Relaxed crystal structures

ThTe (Pm-3m), relaxed in r2SCAN+rVV10:
{"group": "Pm-3m", "cell": {"a": 3.846}, "sites": [["Th", "1a", 0, 0, 0], ["Te", "1b", 0.5, 0.5, 0.5]]}

Bi2InTe4 (R-3m), relaxed in r2SCAN+rVV10:
{"group": "R-3m", "cell": {"a": 4.366, "c": 42.356}, "sites": [["Bi", "6c", 0, 0, 0.4247], ["In", "3a", 0, 0, 0], ["Te", "6c", 0, 0, 0.1323], ["Te", "6c", 0, 0, 0.2912]]}

AgBi2Te4 (R-3m), relaxed in r2SCAN+rVV10:
{"group": "R-3m", "cell": {"a": 4.334, "c": 40.212}, "sites": [["Bi", "6c", 0, 0, 0.4221], ["Ag", "3a", 0, 0, 0], ["Te", "6c", 0, 0, 0.133], ["Te", "6c", 0, 0, 0.2943]]}

Co2AuTe4 (Fd-3m), relaxed in r2SCAN+rVV10:
{"group": "Fd-3m", "origin": 2, "cell": {"a": 10.858}, "sites": [["Co", "16c", 0, 0, 0], ["Au", "8b", 0.375, 0.375, 0.375], ["Te", "32e", 0.2338, 0.2338, 0.2338]]}

Co2AuTe4 (C2/m), relaxed in r2SCAN+rVV10:
{"group": "I2/m", "cell": {"a": 6.769, "b": 3.99, "c": 11.513, "beta": 87.81}, "sites": [["Au", "2a", 0, 0, 0], ["Co", "4i", 0.9947, 0, 0.2414], ["Te", "4i", 0.3145, 0, 0.3583], ["Te", "4i", 0.3474, 0, 0.8528]]}

Co2PtTe6 (P-31m), relaxed in r2SCAN+rVV10:
{"group": "P-31m", "cell": {"a": 6.702, "c": 5.396}, "sites": [["Co", "2c", "1/3", "2/3", 0], ["Pt", "1a", 0, 0, 0], ["Te", "6k", 0.3483, 0, 0.2434]]}

Co2PtTe6 (P-31m), relaxed in PBEsol:
{"group": "P-31m", "cell": {"a": 6.683, "c": 5.246}, "sites": [["Co", "2c", "1/3", "2/3", 0], ["Pt", "1a", 0, 0, 0], ["Te", "6k", 0.3498, 0, 0.2474]]}

Na2Hf3Te6 (C2/m), relaxed in r2SCAN+rVV10:
{"group": "C2/m", "cell": {"a": 6.96, "b": 12.058, "c": 7.995, "beta": 107.04}, "sites": [["Na", "4g", 0, 0.165, 0], ["Hf", "2c", 0, 0, 0.5], ["Hf", "4h", 0, 0.3302, 0.5], ["Te", "4i", 0.2625, 0, 0.2754], ["Te", "8j", 0.246, 0.1643, 0.7282]]}

NaHf3Te6 (C2/m), relaxed in r2SCAN+rVV10:
{"group": "C2/m", "cell": {"a": 6.92, "b": 11.983, "c": 7.893, "beta": 107.25}, "sites": [["Na", "2b", 0, 0.5, 0], ["Hf", "2c", 0, 0, 0.5], ["Hf", "4h", 0, 0.3356, 0.5], ["Te", "4i", 0.2494, 0, 0.2673], ["Te", "8j", 0.2421, 0.1693, 0.7302]]}

Th (Fm-3m), no spin, relaxed in r2SCAN+rVV10:
{"group": "Fm-3m", "cell": {"a": 5.005}, "sites": [["Th", "4a", 0, 0, 0]]}
